Relaxed point defects in Li2HgSiO4 (Pmn21)

Each is one defect in a periodic cell, named by the atoms that it adds and removes. Nearby atoms may have rearranged, and its site needn't be the most stable one. Unless it was free, the lattice is the bulk crystal's, which may come from another functional.

One O vacancy (Hg8Li16O31Si8, charge +2), loosely relaxed in r2SCAN:
63
Lattice="6.5602 5.3109 -5.126 6.5602 -5.3109 -5.126 -6.5602 5.3109 -5.126" pbc="T T T"
O 6.541 4.126 -13.746
Li 8.246 3.673 -12.924
Li 4.906 3.641 -12.815
O 9.841 1.258 -11.225
O 3.281 6.504 -11.187
O 7.897 3.578 -10.893
O 1.262 3.69 -10.944
O 5.299 3.69 -10.944
O 1.197 8.768 -10.94
O 3.281 1.067 -10.785
O 6.621 0.559 -10.609
Li 1.338 1.86 -10.468
Li 5.224 1.86 -10.466
Li 8.179 1.684 -10.279
Hg 3.281 4.289 -10.269
Li 1.53 6.935 -10.326
Si 6.604 4.373 -10.234
Si 3.28 0.992 -8.993
O 6.58 -1.186 -8.62
O 1.949 1.838 -8.623
O 4.609 1.838 -8.622
O 0.005 4.183 -8.62
O 6.554 4.184 -8.619
O 3.279 -0.527 -8.45
O -1.971 1.777 -8.357
O 8.533 1.778 -8.357
O 1.997 7.12 -8.418
O 9.84 -0.584 -8.02
O 3.279 4.744 -8.032
O -1.986 7.028 -7.997
Li 4.874 -1.638 -7.799
Li 8.215 -1.671 -7.69
Hg 0.062 1.003 -7.739
Hg 6.498 1.004 -7.739
Si 9.841 1.027 -7.697
Li -1.556 3.571 -7.702
Li 1.679 3.559 -7.734
Li 4.881 3.559 -7.734
Li 8.116 3.571 -7.703
Hg 0.117 6.33 -7.702
Si 3.28 6.357 -7.724
Si -3.279 6.238 -7.379
O 5.224 -1.733 -5.768
O -1.196 3.457 -5.814
O 1.37 3.497 -5.742
O 5.191 3.498 -5.744
O 6.5 -4.752 -5.483
O 0.14 0.662 -5.468
O 6.421 0.663 -5.468
Hg -3.28 3.646 -5.347
Li 4.942 -3.626 -5.154
Li -1.529 1.624 -5.2
Si 6.517 -0.937 -5.109
Si 0.047 4.268 -5.121
Si 6.514 4.268 -5.121
Hg 3.281 4.432 -5.146
Hg 3.28 -1.338 -5
Li 1.464 1.844 -4.805
Li 5.098 1.847 -4.804
O -1.997 1.809 -3.292
O 1.988 1.717 -2.871
O 3.28 -0.65 -2.681
Hg -0.116 1.02 -2.577

One O vacancy (Hg8Li16O31Si8, charge +1, atomic moments summing to 0.7 μB), loosely relaxed in r2SCAN:
63
Lattice="6.5602 5.3109 -5.126 6.5602 -5.3109 -5.126 -6.5602 5.3109 -5.126" pbc="T T T"
O 6.543 4.103 -13.751
Li 8.246 3.641 -12.903
Li 4.914 3.621 -12.81
Si 3.281 6.319 -12.807
O 9.841 1.21 -11.237
O 3.281 6.5 -11.174
O 1.181 8.767 -10.961
O 7.888 3.57 -10.94
O 1.274 3.675 -10.937
O 5.287 3.674 -10.937
O 3.28 1.117 -10.739
O 6.659 0.549 -10.601
Li 1.299 1.853 -10.428
Li 5.261 1.852 -10.427
Li 8.268 1.786 -10.276
Hg 3.281 4.257 -10.282
Si 6.62 4.349 -10.258
Li 1.529 6.939 -10.322
Si 3.28 0.989 -8.977
O 6.577 -1.207 -8.625
O 1.946 1.821 -8.589
O 4.613 1.821 -8.588
O -0.005 4.161 -8.637
O 6.565 4.161 -8.636
O 3.28 -0.545 -8.478
O 1.998 7.088 -8.423
O -1.969 1.744 -8.337
O 8.53 1.744 -8.337
O 9.84 -0.607 -7.998
O 3.28 4.713 -8.046
O -1.987 7.027 -7.964
Li 4.875 -1.669 -7.778
Li -1.606 3.574 -7.754
Li 8.167 3.574 -7.754
Li 8.206 -1.69 -7.684
Hg 0.045 0.982 -7.728
Hg 6.516 0.983 -7.728
Li 1.67 3.545 -7.729
Li 4.889 3.545 -7.728
O -3.28 4.669 -7.683
Hg 0.108 6.304 -7.7
Si 3.281 6.324 -7.731
Si -3.279 6.246 -7.326
O 5.234 -1.741 -5.815
O -1.18 3.455 -5.835
O 1.383 3.468 -5.734
O 5.179 3.469 -5.735
O 6.463 -4.761 -5.475
O 0.115 0.652 -5.463
O 6.446 0.653 -5.463
Hg -3.28 3.649 -5.367
Li 4.853 -3.524 -5.151
Hg 3.281 -0.587 -5.237
Li -1.529 1.629 -5.196
Si 6.5 -0.961 -5.133
Si 0.062 4.253 -5.125
Si 6.499 4.253 -5.125
Hg 3.281 4.443 -5.131
Li 1.522 1.784 -4.825
Li 5.039 1.785 -4.825
O -1.997 1.777 -3.296
O 1.989 1.716 -2.838
Hg -0.107 0.994 -2.574

One Hg vacancy (Hg7Li16O32Si8, charge -2), loosely relaxed in r2SCAN:
63
Lattice="6.5602 5.3109 -5.126 6.5602 -5.3109 -5.126 -6.5602 5.3109 -5.126" pbc="T T T"
O 6.568 4.155 -13.763
Li 4.85 3.611 -12.96
Li 8.187 3.577 -12.862
Si 3.279 6.31 -12.784
O 9.841 1.309 -11.257
O 3.279 1.14 -11.192
O 3.28 6.628 -11.171
O 1.296 3.535 -10.94
O 5.264 3.535 -10.94
O 7.841 3.522 -10.916
O 1.303 8.893 -10.923
O 6.551 0.611 -10.608
Li 8.255 1.625 -10.301
Li 1.654 1.723 -10.299
Li 4.906 1.723 -10.3
Si 0.014 4.293 -10.259
Si 6.546 4.293 -10.258
Hg 3.28 4.367 -10.341
Li 1.607 7.066 -10.309
O 6.551 -1.154 -8.637
O 0.023 4.132 -8.633
O 6.538 4.131 -8.633
O 1.994 1.742 -8.352
O 4.564 1.744 -8.352
O -1.986 1.756 -8.351
O 8.546 1.757 -8.352
O 1.976 7.088 -8.411
O -1.981 7.032 -8.345
O 3.279 4.749 -8.106
O 3.28 -0.634 -8.047
Li 8.266 -1.701 -7.832
O 9.84 -0.6 -7.846
Li 4.933 -1.734 -7.736
Hg 0.004 1.047 -7.738
Si 3.28 0.968 -7.682
Hg 6.555 1.049 -7.738
Li -1.625 3.579 -7.729
Li 8.184 3.578 -7.729
Si -3.281 6.282 -7.687
Hg 0.019 6.347 -7.723
Si 3.28 6.346 -7.707
Li 1.713 3.612 -7.63
Li 4.841 3.611 -7.628
O 3.28 1.083 -6.062
O 5.279 -1.79 -5.788
O 1.279 3.529 -5.81
O 5.277 3.533 -5.81
O -1.304 3.582 -5.796
O 6.569 -4.7 -5.48
O 0.003 0.591 -5.481
O 6.557 0.592 -5.481
Li 4.864 -3.684 -5.175
Hg 3.28 -1.13 -5.191
Li -1.608 1.755 -5.183
Li 1.725 1.833 -5.17
Li 4.826 1.839 -5.172
Hg -3.282 4.194 -5.183
Si 0.049 4.296 -5.151
Si 6.511 4.295 -5.151
O -1.976 1.776 -3.285
O 1.977 1.718 -3.22
O 3.28 -0.635 -2.923
Hg -0.021 1.032 -2.595

One Hg vacancy (Hg7Li16O32Si8, charge -1, atomic moments summing to 0.9 μB), relaxed in r2SCAN:
63
Lattice="6.5602 5.3109 -5.126 6.5602 -5.3109 -5.126 -6.5602 5.3109 -5.126" pbc="T T T"
O 6.551 4.163 -13.755
Li 4.879 3.592 -12.932
Li 8.18 3.588 -12.869
Si 3.28 6.361 -12.764
O 9.84 1.236 -11.27
O 3.281 1.087 -11.19
O 3.279 6.691 -11.148
O 1.295 3.532 -10.927
O 5.265 3.531 -10.928
O 7.843 3.519 -10.915
O 1.28 8.9 -10.92
O 6.562 0.622 -10.599
Hg 3.28 4.367 -10.376
Li 8.246 1.629 -10.303
Li 1.648 1.709 -10.297
Li 4.912 1.709 -10.296
Si 0.007 4.293 -10.254
Si 6.551 4.292 -10.253
Li 1.556 7.067 -10.291
O 6.57 -1.149 -8.63
O 0.02 4.135 -8.629
O 6.536 4.134 -8.628
O 1.996 1.752 -8.364
O 4.563 1.752 -8.363
O 1.973 7.099 -8.41
O -1.979 1.746 -8.344
O 8.539 1.746 -8.346
O -1.983 7.035 -8.337
O 3.278 4.753 -8.164
O 3.28 -0.635 -8.085
Li 8.241 -1.72 -7.805
Li 4.94 -1.723 -7.745
O 9.84 -0.577 -7.723
Hg 0.03 1.048 -7.725
Si 3.28 0.967 -7.704
Hg 6.53 1.048 -7.726
Li -1.614 3.59 -7.75
Li 1.71 3.61 -7.656
Li 4.847 3.611 -7.652
Li 8.171 3.589 -7.749
Hg 0.014 6.339 -7.718
Si 3.279 6.349 -7.737
O 3.279 1.081 -6.081
O 5.276 -1.792 -5.791
O 1.278 3.535 -5.812
O 5.276 3.54 -5.809
O -1.285 3.588 -5.794
O 6.559 -4.687 -5.472
O 0.001 0.59 -5.479
O 6.557 0.591 -5.48
Li 4.874 -3.681 -5.177
Hg 3.28 -1.121 -5.223
Li -1.559 1.755 -5.165
Li 1.738 1.822 -5.166
Li 4.82 1.827 -5.167
Hg -3.282 4.128 -5.23
Si 0.055 4.315 -5.137
Si 6.502 4.317 -5.135
O -1.974 1.788 -3.284
O 1.981 1.723 -3.209
O 3.279 -0.648 -2.942
Hg -0.017 1.028 -2.59
Si 3.28 0.954 -2.568

One Si vacancy (Hg8Li16O32Si7, charge -4), loosely relaxed in r2SCAN:
63
Lattice="6.5602 5.3109 -5.126 6.5602 -5.3109 -5.126 -6.5602 5.3109 -5.126" pbc="T T T"
O 6.557 4.282 -13.724
Li 5.013 3.508 -12.825
Li 8.1 3.507 -12.828
O 3.322 1.202 -11.205
O 9.798 1.203 -11.203
O 3.273 6.559 -11.216
O 1.381 3.55 -11.057
O 5.276 3.618 -10.86
O 7.834 3.616 -10.861
O 1.309 9.067 -10.912
O 6.559 0.549 -10.564
Li 5.051 1.708 -10.313
Li 8.065 1.705 -10.312
Li 1.634 1.855 -10.302
Hg 3.204 4.153 -10.338
Si 6.556 4.395 -10.212
Li 1.709 7.24 -10.25
Si -0.001 9.755 -10.216
Hg 0 4.951 -9.44
O 6.559 -1.298 -8.644
O 6.558 4.267 -8.593
O 8.439 1.728 -8.35
O -2.093 1.775 -8.422
O 2.093 1.776 -8.423
O -2.011 7.116 -8.386
O 2.013 7.119 -8.387
O 4.681 1.727 -8.35
O 3.275 -0.582 -8.02
O 9.842 -0.582 -8.021
O 3.303 4.706 -8
O -0.001 3.615 -7.939
Li 8.286 -1.777 -7.752
Hg 0 1.271 -7.754
Li 4.835 -1.775 -7.747
Si 3.356 1.041 -7.703
Si 9.764 1.041 -7.703
Li 4.981 3.564 -7.727
Li 8.139 3.566 -7.726
Si -3.227 6.323 -7.713
Si 3.227 6.326 -7.711
Li -1.793 3.53 -7.578
Li 1.791 3.531 -7.576
Hg 6.56 0.461 -7.423
O 3.286 1.249 -6.09
O 5.175 -1.753 -5.924
O 5.251 3.754 -5.788
O -1.347 3.489 -5.669
O 1.346 3.49 -5.668
O -0.001 0.672 -5.489
O 6.561 1.304 -5.526
O 6.559 -4.567 -5.41
Li 4.928 -3.453 -5.174
Hg 3.342 -1.167 -5.221
Si -0.001 4.289 -5.161
Li -1.683 1.694 -5.143
Li 1.682 1.693 -5.144
Li 4.851 1.926 -5.124
Hg -3.263 4.422 -5.123
Hg 3.264 4.42 -5.124
O -1.977 1.714 -3.231
O 1.978 1.712 -3.235
O 3.256 -0.608 -2.875
Hg 0.002 1.2 -2.521

One Si vacancy (Hg8Li16O32Si7, charge -3, atomic moments summing to 0.9 μB), loosely relaxed in r2SCAN:
63
Lattice="6.5602 5.3109 -5.126 6.5602 -5.3109 -5.126 -6.5602 5.3109 -5.126" pbc="T T T"
O 6.558 4.266 -13.736
Li 5.022 3.48 -12.85
Li 8.094 3.481 -12.85
O 3.318 1.207 -11.199
O 9.801 1.208 -11.198
O 3.278 6.546 -11.202
O 1.402 3.572 -10.951
O 5.289 3.609 -10.89
O 7.83 3.61 -10.889
O 1.31 9.048 -10.913
O 6.56 0.564 -10.447
Li 5.029 1.714 -10.338
Li 8.09 1.714 -10.337
Li 1.641 1.82 -10.277
Hg 3.275 4.176 -10.318
Li 1.699 7.223 -10.261
Si 6.559 4.384 -10.219
Si -0.001 9.747 -10.227
Hg -0.001 4.894 -9.596
O 6.559 -1.331 -8.6
O 6.558 4.228 -8.603
O -2.046 1.753 -8.388
O 2.044 1.753 -8.388
O 4.614 1.768 -8.37
O 8.504 1.769 -8.37
O -1.981 7.068 -8.391
O 1.98 7.07 -8.393
O 3.296 -0.59 -8.009
O 9.822 -0.59 -8.01
O -0.002 3.659 -8.03
O 3.31 4.704 -7.996
Li 4.876 -1.746 -7.696
Li 8.243 -1.746 -7.696
Hg 6.559 0.694 -7.66
Si 3.328 1.031 -7.688
Si 9.79 1.031 -7.688
Hg -0.001 1.21 -7.722
Li 4.961 3.584 -7.716
Li 8.156 3.584 -7.716
Si -3.223 6.324 -7.708
Si 3.222 6.325 -7.707
Li -1.795 3.534 -7.586
Li 1.792 3.534 -7.586
O 3.282 1.235 -6.075
O 5.156 -1.738 -5.827
O 5.248 3.736 -5.788
O -1.329 3.517 -5.695
O 1.328 3.518 -5.695
O 6.56 1.262 -5.619
O -0.001 0.67 -5.461
O 6.559 -4.576 -5.431
Li 4.918 -3.489 -5.152
Hg 3.284 -1.136 -5.193
Li -1.682 1.72 -5.127
Li 1.68 1.72 -5.127
Li 4.86 1.912 -5.134
Si -0.001 4.285 -5.101
Hg -3.267 4.409 -5.117
Hg 3.266 4.409 -5.118
O -1.988 1.741 -3.208
O 1.987 1.741 -3.209
O 3.247 -0.607 -2.871
Hg 0 1.159 -2.558

One interstitial O atom (Hg8Li16O33Si8, charge -2), loosely relaxed in r2SCAN:
65
Lattice="6.5602 5.3109 -5.126 6.5602 -5.3109 -5.126 -6.5602 5.3109 -5.126" pbc="T T T"
O 6.585 4.137 -13.676
Li 4.95 3.54 -12.881
Li 8.204 3.62 -12.774
O 3.288 1.144 -11.198
O 3.326 6.618 -11.247
O 9.873 1.371 -11.063
O 5.321 3.56 -10.904
O 1.261 8.757 -10.863
O 7.881 3.661 -10.841
O 6.566 0.638 -10.651
Li 1.65 1.667 -10.323
Li 4.947 1.688 -10.319
Li 8.17 1.807 -10.304
Si 0.142 4.244 -10.298
Hg 3.447 4.174 -10.311
Si 6.579 4.401 -10.202
Li 1.686 6.753 -10.194
Si -0.006 9.552 -10.177
O 1.698 4.828 -9.641
O 6.568 -1.144 -8.697
O -0.3 3.99 -8.682
O 6.543 4.262 -8.585
O -1.988 1.733 -8.409
O 1.995 1.813 -8.412
O 4.588 1.806 -8.381
O 8.526 1.77 -8.389
O -1.94 7.006 -8.324
O 2.016 7.135 -8.2
O 3.277 -0.553 -8.087
O 9.829 -0.589 -8.04
Li 1.701 3.743 -7.937
Hg 0.074 6.117 -7.873
Li 8.221 -1.727 -7.814
Hg 0.013 1.149 -7.759
Li 4.931 -1.648 -7.74
Hg 6.577 1.011 -7.683
Si 9.835 1.032 -7.706
Si 3.282 1.052 -7.725
Li -1.79 3.539 -7.718
Li 8.143 3.595 -7.707
O 3.456 4.778 -7.672
Li 4.972 3.63 -7.636
Si 3.335 6.393 -7.549
O 7.573 -2.143 -6.116
O 3.228 1.214 -6.112
O 5.238 -1.75 -5.86
O 1.272 3.584 -5.878
O -1.322 3.589 -5.816
O 5.254 3.48 -5.676
O 6.343 0.555 -5.577
O -0.04 0.676 -5.486
O 6.562 -4.785 -5.421
Hg 3.399 -1.076 -5.172
Li 4.843 1.677 -5.158
Li 1.641 1.77 -5.205
Hg -3.337 4.183 -5.178
Si -0.006 4.341 -5.188
Hg 3.261 4.391 -5.21
Li 4.999 -3.518 -5.139
Li -1.654 1.758 -5.142
O 2.05 1.763 -3.31
O -1.979 1.829 -3.204
O 3.194 -0.63 -2.884
Si 3.286 0.978 -2.572
Hg 0.035 1.299 -2.463

One interstitial O atom (Hg8Li16O33Si8, charge -1, atomic moments summing to 0.9 μB), loosely relaxed in r2SCAN:
65
Lattice="6.5602 5.3109 -5.126 6.5602 -5.3109 -5.126 -6.5602 5.3109 -5.126" pbc="T T T"
O 6.596 4.165 -13.709
Li 4.947 3.568 -12.911
Li 8.217 3.605 -12.814
O 3.275 1.155 -11.189
O 3.34 6.573 -11.237
O 9.871 1.336 -11.094
O 5.352 3.527 -10.942
O 7.909 3.623 -10.882
O 1.274 8.779 -10.886
O 6.567 0.635 -10.622
Li 1.646 1.671 -10.306
Li 4.938 1.677 -10.3
Li 8.188 1.784 -10.292
Hg 3.52 4.191 -10.315
Si 0.051 4.34 -10.226
Si 6.611 4.355 -10.232
Li 1.677 6.794 -10.228
Si 0.006 9.581 -10.211
O 1.707 4.779 -9.684
O 6.576 -1.148 -8.669
O -0.319 4.101 -8.62
O 6.557 4.183 -8.616
O -1.98 1.738 -8.404
O 1.983 1.806 -8.394
O 4.577 1.793 -8.367
O 8.537 1.757 -8.376
O -1.988 7.046 -8.334
O 2.013 7.088 -8.256
O 3.28 -0.567 -8.068
O 9.84 -0.601 -8.046
Li 1.684 3.724 -7.9
Li 8.222 -1.708 -7.82
Hg 0.027 6.246 -7.801
Li 4.939 -1.665 -7.737
Si 3.273 1.04 -7.709
Hg 6.574 1.027 -7.7
Si 9.846 1.015 -7.704
Hg 0.006 1.135 -7.743
Li -1.797 3.549 -7.687
Li 8.167 3.571 -7.711
O 3.456 4.754 -7.746
Li 4.969 3.595 -7.65
Si 3.333 6.364 -7.579
O 3.222 1.194 -6.09
O 7.618 -1.985 -6.011
O 1.272 3.58 -5.859
O 5.281 -1.762 -5.834
O -1.321 3.582 -5.791
O 5.257 3.519 -5.706
O 6.329 0.618 -5.551
O 6.582 -4.751 -5.474
O -0.024 0.64 -5.475
Li 4.986 -3.544 -5.15
Hg 3.393 -1.055 -5.168
Li 4.828 1.726 -5.156
Li 1.629 1.763 -5.189
Hg -3.331 4.195 -5.161
Si -0.006 4.336 -5.164
Hg 3.258 4.371 -5.223
Li -1.642 1.755 -5.147
O 1.991 1.767 -3.256
O -1.973 1.819 -3.205
O 3.193 -0.616 -2.898
Si 3.265 0.989 -2.561
Hg 0.001 1.117 -2.572

One interstitial Hg atom (Hg9Li16O32Si8, charge +2), loosely relaxed in r2SCAN:
65
Lattice="6.5602 5.3109 -5.126 6.5602 -5.3109 -5.126 -6.5602 5.3109 -5.126" pbc="T T T"
O 6.521 3.989 -13.838
Li 8.26 3.547 -12.916
Li 4.852 3.554 -12.841
O 3.304 1.14 -11.253
O 9.77 1.094 -11.246
O 3.31 6.47 -11.205
O 5.272 3.533 -10.974
O 7.855 3.562 -11.006
O 1.342 8.825 -10.974
O 1.26 3.516 -10.863
O 6.64 0.589 -10.691
Li 1.594 1.593 -10.452
Li 4.939 1.683 -10.371
Hg 3.282 4.218 -10.426
Li 1.663 6.997 -10.363
Si 6.568 4.286 -10.296
Li 8.212 1.886 -10.21
O 6.57 4.081 -8.682
O -0.194 4.303 -8.69
O 6.52 -1.119 -8.592
O 1.941 1.266 -8.583
O 4.525 1.684 -8.457
O -2.084 7.106 -8.479
O -2.001 1.731 -8.409
O 8.543 1.792 -8.358
O 1.986 6.989 -8.394
O 3.393 -0.798 -8.064
O 3.364 4.696 -8.093
O 9.774 -0.609 -8.023
Hg -0.094 6.63 -7.969
Hg 1.53 3.249 -7.865
Si 3.319 0.803 -7.784
Hg 6.544 1.125 -7.8
Li 4.916 3.517 -7.833
Li 8.214 3.596 -7.763
Si 3.345 6.312 -7.759
Li 4.972 -1.794 -7.742
Li 8.125 -1.745 -7.735
Hg -0.179 0.733 -7.715
Si 9.819 1.018 -7.698
Li -1.712 3.577 -7.741
Li 1.665 5.369 -6.38
O 3.211 1.133 -6.192
O 5.315 3.435 -5.935
O 5.234 -1.796 -5.835
O -1.236 3.526 -5.82
O 6.54 0.617 -5.579
O 1.397 3.633 -5.625
O 6.493 -4.79 -5.516
O 0.01 0.593 -5.5
Li 4.865 1.642 -5.315
Li 4.897 -3.614 -5.215
Hg 3.273 -1.045 -5.199
Si 6.496 -0.974 -5.213
Li -1.617 1.714 -5.193
Li 1.645 1.698 -5.16
Hg -3.249 4.24 -5.221
Si 6.581 4.223 -5.213
Si -0.029 4.323 -5.071
Hg 3.575 4.191 -4.964
O -1.94 1.75 -3.275
O 1.933 1.751 -3.241
O 3.257 -0.616 -2.977
Hg 0.002 0.932 -2.63
Si 3.239 0.983 -2.617

One interstitial Hg atom (Hg9Li16O32Si8, charge +1, atomic moments summing to 0.7 μB), loosely relaxed in r2SCAN:
65
Lattice="6.5602 5.3109 -5.126 6.5602 -5.3109 -5.126 -6.5602 5.3109 -5.126" pbc="T T T"
O 6.518 3.993 -13.833
Li 8.247 3.551 -12.915
Li 4.869 3.565 -12.842
O 3.307 1.161 -11.271
O 9.76 1.122 -11.25
O 3.303 6.477 -11.203
O 5.267 3.52 -10.975
O 7.846 3.559 -11.009
O 1.339 8.827 -10.971
O 1.236 3.505 -10.892
O 6.645 0.589 -10.674
Li 1.586 1.601 -10.471
Li 4.935 1.685 -10.371
Hg 3.262 4.221 -10.407
Li 1.658 6.998 -10.362
Si 6.557 4.275 -10.294
Li 8.212 1.887 -10.212
O 6.575 4.044 -8.68
O -0.235 4.291 -8.705
O 6.51 -1.108 -8.575
O 1.974 1.219 -8.644
O 4.532 1.678 -8.456
O -2.092 7.122 -8.498
O -2.009 1.741 -8.407
O 8.552 1.788 -8.361
O 1.998 7.011 -8.412
O 3.431 4.734 -8.087
O 3.409 -0.811 -8.029
O 9.785 -0.612 -8.008
Hg -0.094 6.572 -7.954
Hg 1.6 3.285 -7.897
Si 3.32 0.797 -7.789
Hg 6.553 1.142 -7.797
Li 4.924 3.507 -7.821
Li 8.22 3.592 -7.756
Si 3.353 6.348 -7.76
Li 4.983 -1.79 -7.732
Li 8.124 -1.742 -7.74
Hg -0.107 0.822 -7.728
Si 9.828 1.013 -7.696
Li -1.712 3.572 -7.728
Li 1.677 5.352 -6.368
O 3.202 1.137 -6.197
O 5.322 3.413 -5.926
O 5.224 -1.817 -5.847
O -1.249 3.541 -5.805
O 6.535 0.603 -5.586
O 1.384 3.626 -5.587
O 6.479 -4.8 -5.531
O -0.014 0.582 -5.461
Li 4.866 1.629 -5.314
Li 4.888 -3.626 -5.205
Hg 3.273 -1.048 -5.199
Si 6.479 -0.99 -5.22
Li -1.622 1.72 -5.196
Li 1.622 1.692 -5.176
Si 6.573 4.218 -5.204
Hg -3.264 4.269 -5.196
Si -0.034 4.324 -5.054
Hg 3.543 4.133 -4.98
O -1.932 1.784 -3.276
O 1.925 1.753 -3.255
O 3.252 -0.608 -2.974
Hg -0.004 0.907 -2.641
Si 3.238 0.996 -2.634

One interstitial Si atom (Hg8Li16O32Si9, charge +4), loosely relaxed in r2SCAN:
65
Lattice="6.5602 5.3109 -5.126 6.5602 -5.3109 -5.126 -6.5602 5.3109 -5.126" pbc="T T T"
O 6.628 3.908 -13.927
Li 4.868 3.488 -13.052
Li 8.302 3.61 -12.928
O 3.216 6.556 -11.273
O 9.828 1.038 -11.234
O 3.358 1.168 -11.181
O 5.475 3.471 -11.091
O 1.373 8.831 -11.082
O 8.006 3.586 -11.012
Hg 3.713 4.523 -10.733
O 6.579 0.654 -10.553
Li 1.673 1.563 -10.461
Si 6.708 4.356 -10.392
Li 4.952 1.735 -10.271
Li 8.235 1.738 -10.335
O 1.552 3.601 -10.271
Li 1.618 7.065 -10.31
Si 0.002 4.35 -10.195
O 6.604 4.267 -8.776
Si 1.753 3.591 -8.577
O 6.514 -1.088 -8.522
O 0.168 4.096 -8.466
O 8.499 1.834 -8.442
O -1.994 1.895 -8.384
O 4.544 1.875 -8.384
O 4.519 6.882 -8.41
O -1.986 7.038 -8.418
O 1.936 7.063 -8.384
O 1.943 2.037 -8.157
O 2.948 4.604 -8.152
O 3.182 -0.453 -8.127
O 9.882 -0.516 -8.125
Li 8.274 -1.654 -8.025
Hg -0.383 0.513 -7.999
Li 5.061 3.62 -7.867
Li 8.217 3.651 -7.855
Hg 6.539 1.149 -7.756
Si 9.792 1.107 -7.801
Li 4.88 -1.726 -7.724
Si 3.319 1.097 -7.653
Li -1.714 3.665 -7.668
Si -3.252 6.308 -7.674
Si 3.178 6.28 -7.71
Hg -0.035 6.611 -7.581
Li 0.212 2.432 -6.528
O 3.345 1.19 -6.041
O 5.32 3.511 -5.967
O -1.204 3.538 -5.759
O 5.411 -1.836 -5.746
O 0.063 0.65 -5.723
O 1.318 3.555 -5.601
O 6.604 -4.754 -5.486
O 6.61 0.588 -5.43
Hg 3.375 4.148 -5.302
Si 6.631 4.233 -5.303
Li 4.904 -3.64 -5.243
Hg 3.364 -1.003 -5.153
Li 4.991 1.714 -5.185
Hg -3.261 4.284 -5.217
Li -1.73 1.771 -5.146
Li 1.815 1.68 -5.033
Si 0.013 4.39 -5.017
O 1.987 1.789 -3.134
O 3.305 -0.599 -2.928
Hg -0.011 1.093 -2.673

O in place of one Li atom (Hg8Li15O33Si8, charge +1), loosely relaxed in r2SCAN:
64
Lattice="6.5602 5.3109 -5.126 6.5602 -5.3109 -5.126 -6.5602 5.3109 -5.126" pbc="T T T"
O 6.543 4.127 -13.768
Li 4.916 3.554 -12.821
Li 8.178 3.612 -12.847
O 9.855 1.206 -11.198
O 3.218 6.49 -11.188
O 3.408 0.984 -11.082
O 5.256 3.34 -10.896
O 7.836 3.542 -10.922
O 1.29 3.632 -10.891
O 1.341 8.846 -10.892
O 6.719 0.463 -10.642
Li 1.62 1.709 -10.459
Li 8.191 1.685 -10.309
Hg 3.334 4.231 -10.33
Si 6.49 4.221 -10.252
Li 1.605 7.024 -10.273
Si 0.037 9.631 -10.269
Li 4.986 1.587 -10.235
Si -0.019 4.356 -10.225
O 6.608 -1.244 -8.623
O 6.547 4.104 -8.63
O -0.016 4.196 -8.606
O 1.922 1.805 -8.527
O -2.001 1.769 -8.371
O 8.533 1.766 -8.386
O 4.585 1.762 -8.288
O -2.012 7.043 -8.312
O 1.979 7.095 -8.343
O 3.296 4.728 -8.053
O 9.832 -0.592 -8.012
O 3.224 -0.518 -7.874
Li 1.662 3.644 -7.899
Si 3.187 1.098 -7.832
Hg -0.011 6.421 -7.756
Li 4.915 -1.69 -7.688
Li 8.227 -1.725 -7.675
Hg -0.009 0.975 -7.699
Hg 6.608 1.024 -7.692
Si 9.829 1.033 -7.682
Li -1.611 3.569 -7.732
Li 4.93 3.612 -7.719
Li 8.175 3.601 -7.715
Si 3.282 6.329 -7.703
Si -3.26 6.24 -7.591
O 3.045 1.656 -6.142
O 1.482 3.546 -5.86
O 5.247 -1.725 -5.768
O -1.208 3.436 -5.793
O 5.32 3.516 -5.82
O 1.708 1.977 -5.741
O 6.561 -4.718 -5.523
O -0.305 0.461 -5.546
O 6.48 0.651 -5.466
Li 5.019 -3.579 -5.182
Li -1.71 1.66 -5.177
Hg -3.23 4.127 -5.154
Hg 3.243 -1.242 -5.111
Li 4.93 1.799 -5.072
Si 0.036 4.211 -5.101
Hg 3.53 4.495 -5.055
O -2.003 1.809 -3.241
O 3.287 -0.653 -2.915
O 1.994 1.77 -2.911
Hg 0 1.102 -2.807

O in place of one Li atom (Hg8Li15O33Si8, charge -1), loosely relaxed in r2SCAN:
64
Lattice="6.5602 5.3109 -5.126 6.5602 -5.3109 -5.126 -6.5602 5.3109 -5.126" pbc="T T T"
O 6.523 4.195 -13.76
Li 8.13 3.61 -12.855
Li 4.905 3.597 -12.85
O 3.28 1.114 -11.162
O 9.807 1.184 -11.162
O 3.244 6.497 -11.203
O 1.302 3.54 -10.915
O 5.208 3.459 -10.914
O 7.788 3.552 -10.919
O 1.235 8.845 -10.906
O 6.439 0.681 -10.513
Li 1.591 1.699 -10.385
Li 4.831 1.723 -10.256
Li 8.146 1.689 -10.271
Si 0.01 4.302 -10.252
Hg 3.269 4.295 -10.299
Li 1.654 7.045 -10.275
Si 6.467 4.276 -10.248
O 6.535 -1.148 -8.615
O 6.514 4.134 -8.624
O -0.023 4.158 -8.626
O 1.95 1.764 -8.508
O 4.518 1.813 -8.352
O 8.524 1.774 -8.357
O -1.981 1.773 -8.345
O -1.951 7.048 -8.291
O 1.969 7.089 -8.331
O 3.165 -0.575 -8.026
O 9.834 -0.594 -8.042
O 3.273 4.734 -8.04
Li 1.633 3.595 -7.77
Li 4.871 -1.671 -7.691
Li 8.197 -1.687 -7.719
Si 3.222 1.043 -7.703
Si 9.836 1.014 -7.705
Hg 6.501 1.097 -7.706
Li -1.656 3.587 -7.709
Li 4.888 3.628 -7.693
Li 8.153 3.61 -7.704
Si -3.277 6.304 -7.666
Si 3.268 6.332 -7.652
Hg 0.081 1.087 -7.602
Hg 0.032 6.299 -7.63
O 2.787 1.59 -6.162
O 4.028 0.729 -5.989
O 1.207 3.771 -5.917
O 5.282 -1.778 -5.786
O 5.216 3.547 -5.751
O -1.36 3.588 -5.76
O 6.532 -4.701 -5.567
O -0.267 0.544 -5.492
O 6.673 0.595 -5.471
Li 4.946 -3.637 -5.171
Li -1.72 1.759 -5.168
Hg 3.177 4.064 -5.151
Hg 3.225 -1.263 -5.097
Hg -3.358 4.286 -5.136
Si -0.066 4.364 -5.109
Si 6.514 4.353 -5.134
Li 5.191 1.765 -4.994
O -2.011 1.799 -3.204
O 2.021 1.83 -3.135
O 3.249 -0.614 -2.9
Hg 0.042 1.175 -2.82
